Relaxed structures from a DFT study of the reaction SiCl3CH3(g) → SiCl2CH3* + Cl* (dissociative adsorption) at two neighbouring top atoms (bare C and bare C) on otherwise H-covered 4H-SiC(000-1)

They can include metastable forms and reference structures, such as a clean host or a free molecule. Learned potentials proposed many of the starting structures, and made any amorphous part.

A slab (C49Cl3H25Si49, net moment 2 μB), relaxed in r2SCAN+rVV10 with the first 36 atoms held:
126
Lattice="10.6518 0 0 -5.3259 9.2247 0 0 0 27.5" pbc="T T F"
H 3.551 0 6
H 8.877 0 6
H 0.888 1.538 6
H 6.213 1.538 6
H -1.775 3.075 6
H 3.551 3.075 6
H 0.888 4.612 6
H 6.213 4.612 6
H -1.775 6.15 6
H 3.551 6.15 6
H -4.438 7.687 6
H 0.888 7.687 6
Si 3.551 0 7.49
Si 8.877 0 7.49
Si 0.888 1.538 7.49
Si 6.213 1.538 7.49
Si -1.775 3.075 7.49
Si 3.551 3.075 7.49
Si 0.888 4.612 7.49
Si 6.213 4.612 7.49
Si -1.775 6.15 7.49
Si 3.551 6.15 7.49
Si -4.438 7.687 7.49
Si 0.888 7.687 7.49
C 0 0 8.117
C 5.326 0 8.117
C 2.663 1.538 8.117
C 7.989 1.538 8.117
C 0 3.075 8.117
C 5.326 3.075 8.117
C -2.663 4.612 8.117
C 2.663 4.612 8.117
C 0 6.15 8.117
C 5.326 6.15 8.117
C -2.663 7.687 8.117
C 2.663 7.687 8.117
Si 0 -0.001 10.007
Si 5.325 0 10.008
Si 2.664 1.538 10.009
Si 7.99 1.538 10.007
Si 0 3.076 10.007
Si 5.325 3.075 10.008
Si -2.663 4.612 10.007
Si 2.663 4.612 10.008
Si 5.326 6.149 10.007
Si 0 6.15 10.007
Si -2.663 7.687 10.008
Si 2.663 7.688 10.007
C 3.55 -0.001 10.644
C 8.877 0 10.642
C 0.887 1.538 10.639
C 6.215 1.537 10.64
C -1.775 3.075 10.642
C 3.55 3.076 10.644
C 0.887 4.613 10.641
C 6.214 4.612 10.642
C -1.775 6.149 10.641
C 3.55 6.15 10.641
C -4.439 7.686 10.641
C 0.889 7.687 10.641
Si 8.877 0 12.526
Si 0.882 1.538 12.522
Si 6.221 1.538 12.523
Si -1.775 3.075 12.527
Si 3.55 3.079 12.532
Si 0.885 4.615 12.525
Si 6.217 4.614 12.526
Si -1.776 6.146 12.524
Si 3.55 6.153 12.525
Si 0.892 7.686 12.524
Si 6.21 7.684 12.524
Si -1.776 9.221 12.531
C 1.767 0 13.145
C 4.447 1.538 13.138
C 1.768 3.075 13.148
C 4.443 4.621 13.15
C -0.883 7.679 13.147
C 7.102 -0.001 13.157
C 9.762 1.538 13.157
C 7.102 3.076 13.158
C -0.888 4.611 13.157
C 1.777 6.149 13.157
C -3.549 6.151 13.156
C 4.437 7.688 13.155
Si 1.759 0.001 15.048
Si 9.761 1.537 15.049
Si -0.889 4.611 15.048
Si 1.778 6.147 15.05
Si -3.548 6.152 15.049
Si 4.437 7.689 15.047
Si 1.777 9.223 15.048
Si 4.453 1.539 15.057
Si 1.763 3.074 15.053
Si 7.102 3.077 15.05
Si 4.447 4.627 15.056
Si -0.879 7.671 15.05
C 3.551 3.079 15.494
C -1.777 9.22 15.485
C 8.876 0 15.644
C 0.883 1.538 15.649
C -1.775 3.075 15.646
C 0.885 4.614 15.647
C 6.219 4.615 15.649
C -1.775 6.146 15.647
C 3.551 6.155 15.65
C 0.892 7.686 15.647
C 6.211 7.685 15.643
C 6.222 1.537 15.652
H 0.874 1.536 16.749
H -1.773 3.075 16.746
H 0.883 4.616 16.748
H 6.223 4.62 16.749
H -1.777 6.143 16.747
H 0.894 7.684 16.748
H 6.199 7.678 16.742
H 3.553 9.222 16.744
H 6.227 1.538 16.752
H 3.553 6.161 16.75
H 3.264 0.095 17.83
C 3.311 0.271 18.911
H 3.213 1.344 19.092
Cl 0.132 0.039 19.215
Cl -3.267 6.583 19.317
H -1.041 9.165 19.276
Si -3.347 8.578 19.772
Cl -3.193 8.77 21.795

A slab (C49Cl3H25Si49, net moment 2 μB), relaxed in r2SCAN+rVV10 with the first 36 atoms held:
126
Lattice="10.6518 0 0 -5.3259 9.2247 0 0 0 27.5" pbc="T T F"
H 3.551 0 6
H 8.877 0 6
H 0.888 1.538 6
H 6.213 1.538 6
H -1.775 3.075 6
H 3.551 3.075 6
H 0.888 4.612 6
H 6.213 4.612 6
H -1.775 6.15 6
H 3.551 6.15 6
H -4.438 7.687 6
H 0.888 7.687 6
Si 3.551 0 7.49
Si 8.877 0 7.49
Si 0.888 1.538 7.49
Si 6.213 1.538 7.49
Si -1.775 3.075 7.49
Si 3.551 3.075 7.49
Si 0.888 4.612 7.49
Si 6.213 4.612 7.49
Si -1.775 6.15 7.49
Si 3.551 6.15 7.49
Si -4.438 7.687 7.49
Si 0.888 7.687 7.49
C 0 0 8.117
C 5.326 0 8.117
C 2.663 1.538 8.117
C 7.989 1.538 8.117
C 0 3.075 8.117
C 5.326 3.075 8.117
C -2.663 4.612 8.117
C 2.663 4.612 8.117
C 0 6.15 8.117
C 5.326 6.15 8.117
C -2.663 7.687 8.117
C 2.663 7.687 8.117
Si 0 -0.001 10.007
Si 5.325 0 10.008
Si 2.664 1.537 10.009
Si 7.99 1.537 10.007
Si 0 3.075 10.007
Si 5.325 3.075 10.008
Si -2.663 4.612 10.007
Si 2.663 4.612 10.008
Si 5.326 6.149 10.007
Si 0 6.15 10.007
Si -2.663 7.687 10.008
Si 2.663 7.688 10.007
C 3.55 -0.001 10.644
C 8.877 0 10.642
C 0.887 1.537 10.639
C 6.215 1.537 10.64
C -1.775 3.075 10.642
C 3.55 3.076 10.644
C 0.887 4.613 10.641
C 6.214 4.612 10.641
C -1.776 6.149 10.641
C 3.55 6.15 10.641
C 0.888 7.687 10.641
C 6.213 7.686 10.641
Si 8.876 0 12.526
Si 0.882 1.537 12.522
Si 6.221 1.537 12.523
Si -1.775 3.075 12.526
Si 3.55 3.078 12.532
Si 0.885 4.614 12.525
Si 6.217 4.614 12.525
Si -1.776 6.146 12.524
Si 3.55 6.154 12.524
Si 0.891 7.685 12.524
Si 6.211 7.685 12.524
Si -1.776 9.22 12.532
C 1.767 0 13.146
C 4.447 1.538 13.137
C 1.767 3.074 13.148
C 4.443 4.621 13.148
C -0.883 7.678 13.147
C 9.761 1.537 13.156
C 7.102 3.076 13.158
C -0.889 4.611 13.157
C 1.777 6.149 13.156
C -3.549 6.151 13.157
C 4.437 7.688 13.157
C 1.776 9.224 13.157
Si 9.761 1.537 15.047
Si 7.103 3.076 15.05
Si -0.889 4.611 15.049
Si 1.777 6.147 15.048
Si -3.548 6.153 15.049
Si 4.437 7.689 15.049
Si 1.776 9.222 15.048
Si 1.762 0.001 15.051
Si 4.451 1.535 15.055
Si 1.76 3.073 15.054
Si 4.446 4.627 15.05
Si -0.88 7.672 15.052
C 3.55 3.078 15.491
C -1.775 9.219 15.482
C 8.876 0 15.645
C 0.881 1.536 15.648
C -1.775 3.074 15.645
C 0.885 4.615 15.646
C 6.218 4.614 15.647
C -1.776 6.145 15.649
C 3.55 6.153 15.649
C 0.892 7.685 15.647
C 6.211 7.686 15.647
C 6.221 1.537 15.651
H 8.878 0.002 16.745
H 0.874 1.533 16.747
H -1.771 3.073 16.746
H 0.884 4.615 16.745
H 6.223 4.62 16.748
H -1.776 6.144 16.749
H 3.548 6.156 16.75
H 0.892 7.684 16.748
H 6.211 7.689 16.748
H 6.226 1.53 16.751
H 4.181 3.273 17.836
Cl 2.984 0.327 18.816
C 4.314 3.226 18.923
H 5.29 2.79 19.144
Cl 1.148 3.039 19.272
H 4.275 4.237 19.333
Si 2.977 2.194 19.638
Cl 3.185 2.006 21.659
